Relaxed point defects in Tm2CO2N2 (P-3m1)

Each is one defect in a periodic cell, named by the atoms that it adds and removes. Nearby atoms may have rearranged, and its site needn't be the most stable one. Unless it was free, the lattice is the bulk crystal's, which may come from another functional.

One interstitial N atom (C9N19O18Tm18, charge +2, atomic moments summing to 0.8 μB), loosely relaxed in r2SCAN:
64
Lattice="5.443 -3.1425 -8.0835 0 6.285 -8.0835 5.443 3.1425 8.0835" pbc="T T T"
N 5.422 3.158 -14.959
O 3.584 4.246 -13.026
O 6.939 4.376 -12.969
O 5.486 1.086 -12.893
N 6.536 4.603 -11.689
Tm 5.473 1.093 -10.697
Tm 3.563 4.177 -10.703
Tm 7.6 3.992 -9.906
N 5.415 3.22 -9.305
C 1.818 3.181 -8.078
C 5.388 3.2 -8.068
N 7.237 0.014 -6.876
N 3.428 0.12 -6.942
N 1.763 3.21 -6.849
N 5.405 3.184 -6.845
N 7.206 6.302 -6.844
N 3.476 6.377 -6.848
N 9.083 3.14 -6.736
Tm 5.188 -0.897 -5.86
Tm 3.566 2.146 -5.474
Tm 5.437 5.242 -5.455
Tm 7.232 2.084 -5.435
Tm 1.801 5.239 -5.441
Tm 9.076 5.27 -5.437
O 5.375 1.063 -4.945
O 3.6 4.22 -4.868
O 7.268 4.191 -4.882
O 5.408 7.346 -4.867
O 9.06 0.998 -4.812
O 1.784 1.072 -4.841
O 5.386 -1.011 -3.528
O 3.618 2.095 -3.218
O 7.232 2.074 -3.224
O 5.477 5.224 -3.249
O 9.076 5.276 -3.225
O 1.916 5.357 -3.111
Tm 9.056 1.004 -2.616
Tm 1.791 1.059 -2.61
Tm 5.424 1.117 -2.622
Tm 3.682 4.167 -2.628
Tm 7.272 4.182 -2.639
Tm 5.491 7.306 -2.626
N 9.066 3.149 -1.302
N 1.831 3.174 -1.251
N 3.713 -0.045 -1.217
N 7.18 -0.01 -1.22
N 5.469 3.095 -1.223
N 7.314 6.291 -1.224
N 4.011 6.067 -1.065
C 8.959 3.211 -0.088
C 3.594 0.024 0.009
C 7.183 0.023 0.017
C 5.414 3.125 0.006
C 1.822 3.165 -0.024
C 5.428 9.414 -0.023
C 3.852 6.16 0.153
N 5.361 3.158 1.235
Tm 3.626 2.111 2.645
Tm 7.185 2.133 2.611
Tm 5.429 5.247 2.679
O 7.255 2.104 4.865
O 5.418 5.259 4.895
O 3.574 1.949 4.974
N 5.426 3.117 6.833

One interstitial N atom (C9N19O18Tm18, charge -2, atomic moments summing to 0.7 μB), loosely relaxed in r2SCAN:
64
Lattice="5.443 -3.1425 -8.0835 0 6.285 -8.0835 5.443 3.1425 8.0835" pbc="T T T"
N 5.414 3.122 -14.926
O 5.437 1.018 -12.959
O 3.6 4.192 -12.959
O 7.24 4.181 -12.98
Tm 5.438 1.016 -10.725
Tm 3.6 4.198 -10.723
Tm 7.252 4.183 -10.724
N 5.435 3.138 -9.294
C 3.674 0.006 -8.064
C 7.051 0.04 -8.072
C 5.43 3.134 -8.067
C 1.843 3.178 -8.063
C 9.064 3.159 -8.077
C 3.568 6.096 -8.072
C 7.27 6.265 -8.077
C 10.86 6.268 -8.069
N 9.051 3.161 -6.85
N 3.696 0.025 -6.835
N 6.981 0.076 -6.848
N 5.429 3.132 -6.836
N 1.871 3.187 -6.834
N 3.564 6.018 -6.848
N 7.266 6.251 -6.849
Tm 5.411 -1.019 -5.413
Tm 3.64 2.101 -5.396
Tm 7.238 2.089 -5.438
Tm 1.826 5.197 -5.413
Tm 5.428 5.221 -5.435
Tm 9.058 5.225 -5.425
O 9.071 1 -4.96
O 5.405 7.353 -4.961
O 7.242 4.179 -4.854
O 1.859 1.073 -4.808
O 5.422 1.082 -4.767
O 3.65 4.152 -4.765
O 5.437 -1.044 -3.182
O 7.308 2.07 -3.231
O 1.816 5.226 -3.18
O 9.078 5.241 -3.196
O 5.448 5.288 -3.225
O 3.604 2.082 -3.119
Tm 9.079 1.013 -2.668
Tm 5.423 7.355 -2.669
Tm 1.796 1.036 -2.596
Tm 5.455 1.127 -2.496
Tm 3.705 4.154 -2.491
Tm 7.226 4.165 -2.548
N 5.61 3.232 -1.33
N 3.57 -0.125 -1.214
N 7.273 -0.01 -1.222
N 9.106 3.126 -1.209
N 1.668 3.151 -1.214
N 3.63 6.302 -1.223
N 7.26 6.321 -1.208
C 5.25 3.033 -0.036
N 4.138 2.415 0.289
N 5.926 3.413 1.094
Tm 3.587 2.069 2.433
Tm 7.217 2.161 2.529
Tm 5.478 5.167 2.526
O 7.218 2.097 4.841
O 5.423 5.199 4.838
O 3.608 2.08 4.863
N 5.42 3.13 6.867

One interstitial Tm atom (C9N18O18Tm19, charge +3), loosely relaxed in r2SCAN:
64
Lattice="5.443 -3.1425 -8.0835 0 6.285 -8.0835 5.443 3.1425 8.0835" pbc="T T T"
N 5.326 3.054 -15.004
O 5.433 1.039 -12.903
O 3.626 4.162 -12.904
Tm 5.407 1.045 -10.682
Tm 3.618 4.145 -10.684
Tm 7.253 4.179 -10.371
N 5.413 3.113 -9.229
C 7.26 0.217 -8.151
C 3.827 6.158 -8.152
C 10.687 6.153 -8.153
C 3.688 -0.045 -8.045
C 5.431 3.123 -7.999
C 9.084 3.123 -8.001
C 1.815 3.198 -8.045
C 7.257 6.287 -7.999
N 7.262 0.124 -6.919
N 3.748 6.204 -6.92
N 3.697 -0.049 -6.814
N 5.459 3.138 -6.773
N 9.059 3.138 -6.775
N 1.815 3.204 -6.814
N 7.258 6.255 -6.773
Tm 3.656 2.102 -5.489
Tm 7.263 2.134 -5.391
Tm 5.484 5.203 -5.392
Tm 9.032 5.202 -5.391
Tm 5.338 -1.005 -5.324
Tm 1.815 5.106 -5.331
O 1.818 1.033 -4.97
O 5.456 1.049 -4.822
O 9.064 1.048 -4.82
O 3.646 4.182 -4.822
O 7.257 4.179 -4.775
O 5.452 7.307 -4.817
O 5.529 -1.11 -3.171
O 3.632 2.086 -3.231
O 7.254 2.097 -3.154
O 5.452 5.22 -3.156
O 9.058 5.219 -3.153
O 1.814 5.326 -3.17
Tm 1.816 1.037 -2.851
Tm 5.462 1.061 -2.598
Tm 9.048 1.06 -2.602
Tm 3.665 4.185 -2.603
Tm 5.452 7.282 -2.597
Tm 7.253 4.18 -2.517
N 3.587 0.011 -1.264
N 1.815 3.083 -1.263
N 5.389 3.1 -1.189
N 9.124 3.101 -1.191
N 7.257 6.335 -1.191
N 7.256 0.023 -1.146
N 3.656 6.257 -1.148
C 5.384 3.096 0.04
Tm 1.811 1.034 0.428
N 5.378 3.092 1.271
O 1.819 1.037 2.586
Tm 7.263 2.049 2.59
Tm 5.417 5.242 2.595
Tm 3.737 2.145 2.764
O 3.538 2.028 4.916
O 7.253 2.077 4.854
O 5.441 5.229 4.854
N 5.483 3.152 6.819

One interstitial Tm atom (C9N18O18Tm19, charge +2, atomic moments summing to 0.8 μB), loosely relaxed in r2SCAN:
64
Lattice="5.443 -3.1425 -8.0835 0 6.285 -8.0835 5.443 3.1425 8.0835" pbc="T T T"
N 5.456 3.138 -14.904
O 5.43 1.032 -12.912
O 3.62 4.159 -12.914
O 7.26 4.178 -12.912
Tm 5.409 1.033 -10.679
Tm 3.613 4.148 -10.682
Tm 7.255 4.176 -10.626
N 5.43 3.124 -9.284
C 3.688 -0.047 -8.058
C 5.445 3.133 -8.057
C 9.07 3.132 -8.059
C 1.816 3.194 -8.06
C 3.812 6.168 -8.05
C 7.257 6.269 -8.057
C 7.271 0.241 -8.048
C 10.673 6.135 -8.046
N 3.709 -0.059 -6.83
N 7.258 -0.029 -6.822
N 5.459 3.142 -6.825
N 9.059 3.139 -6.827
N 1.816 3.219 -6.832
N 3.602 6.29 -6.826
N 7.256 6.253 -6.826
Tm 3.671 2.107 -5.518
Tm 7.26 2.112 -5.415
Tm 5.47 5.208 -5.41
Tm 9.049 5.207 -5.414
Tm 5.398 -1.034 -5.311
Tm 1.814 5.177 -5.315
O 1.82 1.036 -5.028
O 5.457 1.051 -4.83
O 9.065 1.05 -4.83
O 3.647 4.18 -4.83
O 7.26 4.178 -4.814
O 5.453 7.3 -4.831
O 3.622 2.081 -3.239
O 7.258 2.096 -3.177
O 5.459 5.218 -3.175
O 9.058 5.218 -3.177
O 5.427 -1.05 -3.139
O 1.813 5.206 -3.139
Tm 1.818 1.028 -2.909
Tm 5.46 1.066 -2.599
Tm 9.062 1.065 -2.598
Tm 3.664 4.177 -2.594
Tm 7.26 4.174 -2.557
Tm 5.46 7.295 -2.596
N 3.622 -0.008 -1.18
N 7.257 0.002 -1.201
N 1.822 3.116 -1.176
N 5.407 3.108 -1.208
N 9.111 3.107 -1.206
N 3.639 6.268 -1.203
N 7.258 6.314 -1.207
C 5.388 3.097 0.023
Tm 1.781 1.055 0.133
N 5.368 3.084 1.251
Tm 7.255 2.037 2.568
Tm 5.403 5.245 2.571
Tm 3.677 2.111 2.772
O 7.258 2.086 4.845
O 5.455 5.222 4.85
O 3.64 2.091 4.946
N 5.457 3.13 6.909

O in place of one N atom (C9N17O19Tm18, charge +1), loosely relaxed in r2SCAN:
63
Lattice="5.443 -3.1425 -8.0835 0 6.285 -8.0835 5.443 3.1425 8.0835" pbc="T T T"
O 5.443 3.141 -14.955
O 5.446 1.077 -12.968
O 3.658 4.174 -12.969
O 7.232 4.173 -12.969
Tm 5.441 1.044 -10.696
Tm 3.627 4.192 -10.695
Tm 7.258 4.19 -10.696
N 5.442 3.142 -9.323
C 3.645 -0.021 -8.085
C 7.241 -0.022 -8.086
C 5.443 3.142 -8.094
C 1.804 3.166 -8.087
C 9.082 3.167 -8.087
C 3.602 6.281 -8.086
C 7.284 6.281 -8.086
N 3.658 -0.022 -6.855
N 7.23 -0.023 -6.856
N 5.444 3.141 -6.864
N 1.811 3.176 -6.856
N 9.077 3.177 -6.857
N 3.597 6.27 -6.856
N 7.291 6.27 -6.856
Tm 3.642 2.102 -5.478
Tm 7.245 2.102 -5.478
Tm 5.443 5.222 -5.48
Tm 5.444 -0.986 -5.402
Tm 1.869 5.206 -5.402
Tm 9.019 5.204 -5.401
O 1.831 1.055 -4.893
O 9.059 1.055 -4.892
O 5.446 7.313 -4.891
O 5.444 1.068 -4.846
O 3.651 4.178 -4.845
O 7.239 4.179 -4.846
O 5.441 -1.031 -3.196
O 3.637 2.1 -3.215
O 7.244 2.1 -3.215
O 1.826 5.228 -3.194
O 5.441 5.227 -3.216
O 9.055 5.231 -3.194
Tm 1.846 1.065 -2.675
Tm 9.04 1.068 -2.675
Tm 5.443 7.296 -2.674
Tm 5.442 1.054 -2.59
Tm 3.635 4.185 -2.59
Tm 7.251 4.184 -2.591
N 3.604 0.008 -1.232
N 7.28 0.008 -1.232
N 1.808 3.118 -1.232
N 5.442 3.142 -1.225
N 9.076 3.118 -1.231
N 3.646 6.302 -1.233
N 7.238 6.301 -1.233
C 5.443 3.142 0.005
N 5.443 3.142 1.233
Tm 3.626 2.092 2.609
Tm 7.26 2.092 2.608
Tm 5.442 5.241 2.608
O 3.635 2.1 4.864
O 7.248 2.099 4.861
O 5.443 5.228 4.861
N 5.443 3.142 6.893
C 5.443 3.142 8.079

O in place of one Tm atom (C9N18O19Tm17, charge +1), loosely relaxed in r2SCAN:
63
Lattice="5.443 -3.1425 -8.0835 0 6.285 -8.0835 5.443 3.1425 8.0835" pbc="T T T"
N 5.417 2.762 -15.014
O 5.436 1.044 -12.896
O 3.49 4.123 -12.882
O 7.414 4.113 -12.886
Tm 7.322 4.178 -10.753
Tm 5.434 1.045 -10.673
Tm 3.572 4.183 -10.737
N 5.439 3.288 -9.323
C 5.436 3.16 -8.096
C 3.664 6.262 -8.105
C 7.22 6.264 -8.106
N 3.297 0.201 -6.932
N 7.577 0.196 -6.933
N 5.433 3.028 -6.869
N 1.793 3.122 -6.856
N 9.061 3.109 -6.864
N 3.65 6.266 -6.883
N 7.232 6.271 -6.882
Tm 3.561 2.092 -5.497
Tm 7.317 2.088 -5.508
Tm 5.434 5.245 -5.476
Tm 9.089 5.264 -5.456
Tm 1.793 5.269 -5.448
O 3.616 4.18 -4.895
O 7.256 4.179 -4.899
O 5.449 7.336 -4.883
O 5.468 -0.562 -4.778
O 5.434 0.836 -4.826
O 1.8 1.089 -4.815
O 9.074 1.085 -4.815
O 5.444 -0.896 -3.36
O 3.696 2.098 -3.244
O 7.177 2.09 -3.245
O 1.806 5.215 -3.169
O 5.439 5.248 -3.239
O 9.055 5.231 -3.167
Tm 3.63 4.199 -2.654
Tm 7.244 4.196 -2.665
Tm 5.439 7.344 -2.651
Tm 1.818 1.072 -2.605
Tm 9.065 1.077 -2.612
Tm 5.437 1.177 -2.414
N 3.684 -0.02 -1.258
N 7.205 -0.021 -1.257
N 1.827 3.112 -1.27
N 9.05 3.117 -1.27
N 5.441 3.196 -1.198
N 3.642 6.297 -1.238
N 7.247 6.298 -1.23
C 1.972 3.218 -0.047
C 5.441 3.204 0.038
C 8.903 3.224 -0.048
C 3.629 6.274 -0.009
C 7.242 6.278 -0.001
C 5.442 9.286 -0.039
N 5.443 3.202 1.257
Tm 3.615 2.111 2.635
Tm 7.271 2.117 2.633
Tm 5.432 5.257 2.662
O 3.661 2.137 4.91
O 7.231 2.127 4.91
O 5.441 5.253 4.904
N 5.467 3.224 6.832

O in place of one Tm atom (C9N18O19Tm17, charge -3), loosely relaxed in r2SCAN:
63
Lattice="5.443 -3.1425 -8.0835 0 6.285 -8.0835 5.443 3.1425 8.0835" pbc="T T T"
N 5.446 2.747 -15.047
O 5.457 1.026 -12.916
O 3.477 4.042 -12.914
O 7.42 4.123 -12.901
Tm 3.67 4.163 -10.794
Tm 7.339 4.166 -10.754
O 5.537 5.129 -10.819
Tm 5.458 1.013 -10.676
N 5.424 2.9 -9.232
C 1.821 3.147 -8.094
C 5.441 3.022 -8.02
N 3.154 0.292 -7.069
N 7.596 0.184 -6.945
N 9.056 3.104 -6.856
N 1.808 3.154 -6.867
N 7.231 6.237 -6.852
N 3.688 6.275 -6.861
N 5.46 3.148 -6.791
Tm 3.568 2.059 -5.476
Tm 7.299 2.056 -5.493
Tm 9.103 5.239 -5.463
Tm 5.465 5.251 -5.465
Tm 1.803 5.282 -5.445
O 5.473 1.071 -4.9
O 3.636 4.217 -4.893
O 7.275 4.158 -4.886
O 5.504 7.359 -4.891
O 1.744 1.093 -4.836
O 9.092 1.066 -4.845
O 4.358 0.158 -4.622
O 7.232 2.053 -3.253
O 3.636 2.174 -3.198
O 1.817 5.211 -3.177
O 9.089 5.173 -3.194
O 5.476 5.253 -3.23
Tm 5.399 0.948 -2.672
Tm 7.271 4.145 -2.659
Tm 3.648 4.201 -2.655
Tm 5.514 7.364 -2.662
Tm 1.83 1.088 -2.619
Tm 9.094 1.062 -2.615
N 9.082 3.085 -1.356
N 1.814 3.125 -1.28
N 3.563 0.106 -1.225
N 7.42 0.093 -1.21
N 5.471 3.143 -1.239
N 3.697 6.29 -1.225
N 7.275 6.283 -1.241
C 8.848 3.253 -0.153
C 1.973 3.219 -0.058
C 5.465 9.259 -0.072
C 3.627 0.049 -0.004
C 7.327 0.022 0.007
C 5.45 3.158 -0.007
C 3.654 6.267 0.002
N 5.428 3.171 1.218
Tm 3.63 2.093 2.625
Tm 7.367 2.135 2.623
Tm 5.441 5.246 2.624
O 3.704 2.118 4.888
O 7.297 2.143 4.887
O 5.448 5.236 4.864
N 5.483 3.179 6.791

O in place of one Tm atom (C9N18O19Tm17, charge -5), loosely relaxed in r2SCAN:
63
Lattice="5.443 -3.1425 -8.0835 0 6.285 -8.0835 5.443 3.1425 8.0835" pbc="T T T"
N 5.494 2.665 -15.078
O 3.645 4.018 -13.059
O 5.464 1.031 -12.906
O 7.446 4.11 -12.941
Tm 3.797 4.383 -10.978
Tm 7.376 4.18 -10.773
Tm 5.445 1.036 -10.691
N 5.494 3.028 -9.367
C 5.537 3.181 -8.153
C 7.457 6.228 -8.009
N 3.256 0.212 -6.979
N 7.636 0.192 -6.94
N 9.095 3.143 -6.879
N 5.588 3.327 -6.938
N 3.696 6.266 -6.85
N 1.811 3.123 -6.806
N 7.226 6.249 -6.801
Tm 7.312 2.102 -5.49
Tm 5.466 5.227 -5.486
Tm 9.118 5.202 -5.472
Tm 1.823 5.257 -5.471
Tm 3.547 1.949 -5.374
O 5.498 1.408 -4.963
O 1.594 1.053 -4.889
O 3.637 4.194 -4.92
O 7.298 4.179 -4.859
O 5.49 7.327 -4.903
O 9.097 1.05 -4.832
O 3.591 0.048 -3.961
O 5.462 5.208 -3.26
O 7.286 2.059 -3.182
O 3.504 2.3 -3.17
O 1.809 5.218 -3.228
O 9.078 5.25 -3.193
O 7.182 8.199 -3.128
Tm 5.288 1.03 -2.885
O 5.7 -1.002 -2.847
Tm 1.894 0.94 -2.709
Tm 3.619 4.255 -2.651
Tm 9.121 1.053 -2.607
Tm 7.289 4.164 -2.646
Tm 5.437 7.278 -2.642
N 5.437 3.145 -1.283
N 9.101 3.134 -1.297
N 1.759 3.188 -1.262
N 3.569 0.067 -1.209
N 7.085 6.105 -1.163
N 3.653 6.268 -1.241
N 7.695 -0.088 -1.118
C 5.418 3.155 -0.051
C 8.905 3.241 -0.082
C 5.5 9.208 -0.097
C 3.633 0.025 0.009
C 1.966 3.256 -0.049
C 3.651 6.278 -0.016
C 7.173 6.184 0.054
N 5.4 3.169 1.173
Tm 3.66 2.096 2.608
Tm 5.39 5.263 2.631
Tm 7.444 2.118 2.713
O 3.72 2.12 4.842
O 5.453 5.248 4.884
N 5.503 3.158 6.775

O in place of one C atom (C8N18O19Tm18, charge +2), relaxed in r2SCAN:
63
Lattice="5.443 -3.1425 -8.0835 0 6.285 -8.0835 5.443 3.1425 8.0835" pbc="T T T"
N 5.448 3.13 -14.968
O 5.447 1.081 -12.961
O 3.662 4.17 -12.967
O 7.229 4.171 -12.964
Tm 5.44 1.043 -10.674
Tm 3.626 4.193 -10.672
Tm 7.259 4.19 -10.672
N 5.443 3.142 -9.329
C 3.653 -0.042 -8.085
C 5.444 3.141 -8.1
C 1.79 3.183 -8.084
N 3.668 -0.036 -6.855
N 7.218 -0.037 -6.855
N 5.445 3.14 -6.871
N 1.802 3.194 -6.853
N 9.083 3.196 -6.854
N 3.579 6.269 -6.853
N 7.309 6.268 -6.855
Tm 3.65 2.106 -5.509
Tm 7.237 2.106 -5.509
Tm 5.442 5.214 -5.51
Tm 5.444 -0.953 -5.363
Tm 1.898 5.189 -5.363
Tm 8.992 5.186 -5.362
O 1.84 1.059 -4.912
O 9.05 1.06 -4.913
O 5.447 7.305 -4.91
O 5.445 1.08 -4.848
O 3.66 4.172 -4.847
O 7.23 4.173 -4.849
O 5.441 -1.022 -3.173
O 3.655 2.112 -3.237
O 7.227 2.111 -3.237
O 1.837 5.222 -3.171
O 5.442 5.206 -3.238
O 9.046 5.227 -3.172
Tm 1.895 1.093 -2.722
Tm 8.992 1.097 -2.722
Tm 5.44 7.239 -2.72
Tm 5.442 1.071 -2.577
Tm 3.652 4.178 -2.576
Tm 7.235 4.176 -2.577
N 3.578 0.016 -1.231
N 7.308 0.015 -1.232
N 1.803 3.088 -1.232
N 5.441 3.143 -1.212
N 9.084 3.09 -1.232
N 3.669 6.321 -1.231
N 7.218 6.32 -1.231
O 0 -0.001 -0.001
C 3.581 0 0
C 7.306 -0.001 -0.002
C 1.79 3.099 -0.002
C 5.442 3.142 0.017
C 3.653 6.328 -0.001
N 5.443 3.142 1.246
Tm 3.626 2.091 2.59
Tm 7.264 2.092 2.588
Tm 5.443 5.244 2.591
O 3.655 2.113 4.882
O 7.225 2.111 4.882
O 5.443 5.205 4.878
N 5.437 3.155 6.882

O in place of one C atom (C8N18O19Tm18, charge -2), relaxed in r2SCAN:
63
Lattice="5.443 -3.1425 -8.0835 0 6.285 -8.0835 5.443 3.1425 8.0835" pbc="T T T"
N 5.339 3.187 -14.906
O 5.439 1.01 -12.974
O 3.611 4.2 -12.969
O 7.276 4.218 -12.973
Tm 5.441 1.063 -10.74
Tm 3.643 4.181 -10.736
Tm 7.239 4.185 -10.742
N 5.443 3.14 -9.317
C 1.845 3.092 -8.084
C 5.439 3.143 -8.086
C 9.039 3.118 -8.084
C 7.195 6.287 -8.068
N 3.578 0.045 -6.858
N 7.3 0.035 -6.873
N 1.824 3.079 -6.856
N 5.435 3.147 -6.858
N 9.054 3.101 -6.856
N 3.665 6.322 -6.853
N 7.18 6.303 -6.84
Tm 5.431 -1.135 -5.625
Tm 1.705 5.304 -5.617
Tm 9.126 5.275 -5.574
Tm 3.618 2.095 -5.427
Tm 7.27 2.084 -5.422
Tm 5.429 5.27 -5.411
O 5.447 1.034 -4.902
O 3.611 4.209 -4.901
O 7.238 4.188 -4.885
O 1.806 1.039 -4.834
O 9.086 1.042 -4.838
O 5.443 7.368 -4.806
O 9.081 5.241 -3.251
O 1.785 5.254 -3.276
O 5.439 -1.064 -3.242
O 3.642 2.115 -3.202
O 7.259 2.09 -3.188
O 5.437 5.272 -3.185
Tm 5.444 1.028 -2.665
Tm 3.614 4.222 -2.671
Tm 7.259 4.202 -2.658
Tm 1.761 1.023 -2.508
Tm 9.151 1.02 -2.461
Tm 5.439 7.461 -2.46
N 3.672 -0.003 -1.225
N 7.204 -0.015 -1.213
N 1.838 3.226 -1.245
N 5.44 3.155 -1.226
N 9.052 3.214 -1.23
N 7.309 6.248 -1.228
N 3.577 6.275 -1.229
C 3.667 0.017 0.002
C 5.444 3.145 0.001
C 1.847 3.2 -0.017
C 9.039 3.197 -0.002
O 5.773 8.792 -0.012
N 5.447 3.136 1.233
Tm 5.442 5.218 2.647
Tm 3.639 2.11 2.659
Tm 7.246 2.103 2.659
O 3.594 2.093 4.896
O 7.287 2.082 4.892
O 5.444 5.263 4.882
N 5.46 3.276 6.816

O in place of one C atom (C8N18O19Tm18, charge -4), loosely relaxed in r2SCAN:
63
Lattice="5.443 -3.1425 -8.0835 0 6.285 -8.0835 5.443 3.1425 8.0835" pbc="T T T"
N 5.585 3.051 -14.726
O 5.431 0.98 -12.96
O 7.303 4.227 -12.955
O 3.603 4.196 -12.92
Tm 5.441 1.048 -10.756
Tm 7.249 4.181 -10.757
Tm 3.662 4.167 -10.74
N 5.454 3.13 -9.302
C 5.447 3.134 -8.073
C 3.688 6.282 -8.088
C 7.143 6.276 -8.088
N 7.309 0.018 -6.883
N 3.522 0.142 -6.864
N 1.829 3.077 -6.859
N 9.078 3.08 -6.882
N 3.686 6.295 -6.86
N 7.079 6.298 -6.864
N 5.442 3.137 -6.846
Tm 5.415 -1.218 -5.689
Tm 9.2 5.336 -5.684
Tm 1.702 5.298 -5.585
Tm 3.621 2.082 -5.421
Tm 7.286 2.071 -5.415
Tm 5.451 5.244 -5.418
O 1.796 1.025 -4.852
O 5.456 1.024 -4.922
O 9.098 1.03 -4.856
O 3.615 4.194 -4.909
O 7.281 4.179 -4.924
O 5.45 7.35 -4.848
O 5.447 -1.075 -3.249
O 3.677 2.097 -3.226
O 7.237 2.101 -3.22
O 1.795 5.24 -3.248
O 5.449 5.183 -3.221
O 9.099 5.24 -3.242
Tm 5.46 1.013 -2.693
Tm 3.619 4.183 -2.689
Tm 7.291 4.187 -2.699
Tm 1.691 0.938 -2.52
Tm 5.472 7.486 -2.519
Tm 9.27 0.926 -2.412
N 1.85 3.194 -1.253
N 3.599 6.219 -1.252
N 3.696 -0.017 -1.232
N 7.204 -0.035 -1.23
N 5.451 3.134 -1.233
N 9.068 3.199 -1.23
N 7.301 6.224 -1.23
C 5.449 3.136 -0.006
C 1.86 3.177 -0.027
C 9.016 3.239 -0.004
C 3.618 6.219 -0.026
C 7.284 6.224 -0.003
O 9.872 0.577 0.893
N 5.447 3.138 1.223
Tm 7.269 2.081 2.641
Tm 3.637 2.097 2.663
Tm 5.441 5.226 2.666
O 7.362 2.03 4.82
O 3.561 2.047 4.852
O 5.446 5.308 4.855
N 5.506 3.1 6.459

O in place of one C atom (C8N18O19Tm18, charge +1, atomic moments summing to 0.8 μB), loosely relaxed in r2SCAN:
63
Lattice="5.443 -3.1425 -8.0835 0 6.285 -8.0835 5.443 3.1425 8.0835" pbc="T T T"
N 5.492 3.106 -14.992
O 3.66 4.172 -12.985
O 5.442 1.06 -12.945
O 7.244 4.189 -12.944
Tm 5.429 1.047 -10.686
Tm 3.63 4.192 -10.699
Tm 7.251 4.196 -10.684
N 5.439 3.143 -9.32
C 7.241 -0.019 -8.086
C 5.441 3.143 -8.091
C 9.08 3.166 -8.087
O 0.361 6.086 -8.122
N 3.645 -0.008 -6.853
N 7.234 -0.013 -6.856
N 5.443 3.141 -6.862
N 1.805 3.164 -6.853
N 9.071 3.169 -6.857
N 3.604 6.282 -6.853
N 7.272 6.275 -6.856
Tm 3.637 2.104 -5.494
Tm 7.247 2.104 -5.478
Tm 5.436 5.227 -5.492
Tm 5.447 -0.986 -5.42
Tm 1.855 5.216 -5.4
Tm 9.022 5.199 -5.419
O 1.824 1.053 -4.889
O 5.442 1.068 -4.859
O 9.051 1.055 -4.879
O 3.643 4.179 -4.851
O 7.237 4.181 -4.859
O 5.444 7.323 -4.889
O 5.437 -1.028 -3.204
O 3.624 2.105 -3.229
O 7.228 2.108 -3.218
O 1.819 5.231 -3.183
O 5.434 5.235 -3.228
O 9.05 5.235 -3.203
Tm 1.852 1.058 -2.68
Tm 9.01 1.087 -2.653
Tm 5.449 7.291 -2.682
Tm 5.428 1.064 -2.596
Tm 3.639 4.187 -2.595
Tm 7.236 4.189 -2.595
N 3.592 0.009 -1.229
N 7.258 0.015 -1.232
N 1.805 3.116 -1.232
N 5.432 3.147 -1.218
N 9.059 3.134 -1.23
N 3.647 6.307 -1.233
N 7.231 6.312 -1.229
C 3.601 0.003 0.001
C 7.266 0.002 -0.002
C 5.435 3.146 0.012
C 9.074 3.133 0
C 7.241 6.307 0.001
N 5.438 3.144 1.241
Tm 3.624 2.097 2.616
Tm 7.262 2.092 2.599
Tm 5.433 5.24 2.616
O 3.643 2.114 4.895
O 7.252 2.095 4.853
O 5.437 5.214 4.892
N 5.363 3.196 6.886

O in place of one C atom (C8N18O19Tm18, charge -1, atomic moments summing to 0.8 μB), loosely relaxed in r2SCAN:
63
Lattice="5.443 -3.1425 -8.0835 0 6.285 -8.0835 5.443 3.1425 8.0835" pbc="T T T"
N 5.408 3.198 -14.954
O 5.439 1.019 -12.953
O 3.629 4.197 -12.974
O 7.263 4.204 -12.971
Tm 5.44 1.055 -10.719
Tm 3.644 4.185 -10.728
Tm 7.239 4.192 -10.728
N 5.443 3.143 -9.316
C 3.6 0.049 -8.086
C 1.83 3.122 -8.084
C 5.443 3.147 -8.085
C 9.059 3.132 -8.086
C 7.222 6.285 -8.075
N 3.589 0.044 -6.857
N 7.29 0.032 -6.864
N 1.817 3.115 -6.855
N 9.07 3.126 -6.857
N 5.442 3.151 -6.857
N 3.648 6.299 -6.851
N 7.219 6.294 -6.847
Tm 5.439 -1.08 -5.572
Tm 1.764 5.26 -5.518
Tm 9.105 5.257 -5.52
Tm 3.616 2.098 -5.444
Tm 7.266 2.092 -5.439
Tm 5.443 5.256 -5.438
O 5.443 1.041 -4.89
O 3.624 4.202 -4.879
O 7.26 4.194 -4.878
O 1.803 1.041 -4.844
O 9.082 1.047 -4.849
O 5.44 7.357 -4.838
O 5.438 -1.052 -3.234
O 3.624 2.097 -3.204
O 7.258 2.096 -3.198
O 9.083 5.247 -3.242
O 1.797 5.25 -3.242
O 5.438 5.255 -3.201
Tm 1.779 1.033 -2.553
Tm 5.442 1.039 -2.645
Tm 3.62 4.203 -2.643
Tm 7.262 4.202 -2.638
Tm 5.445 7.399 -2.559
Tm 9.104 1.04 -2.523
N 3.644 -0.006 -1.225
N 7.222 -0.009 -1.221
N 1.83 3.194 -1.238
N 5.437 3.152 -1.226
N 9.05 3.203 -1.23
N 3.604 6.281 -1.231
N 7.284 6.273 -1.229
C 3.645 0.004 0.004
C 5.44 3.147 0.002
C 1.837 3.182 -0.01
O 5.655 8.853 -0.013
N 5.443 3.141 1.233
Tm 3.631 2.11 2.644
Tm 7.254 2.099 2.637
Tm 5.441 5.224 2.642
O 3.604 2.096 4.883
O 7.284 2.088 4.871
O 5.439 5.247 4.885
N 5.425 3.236 6.857
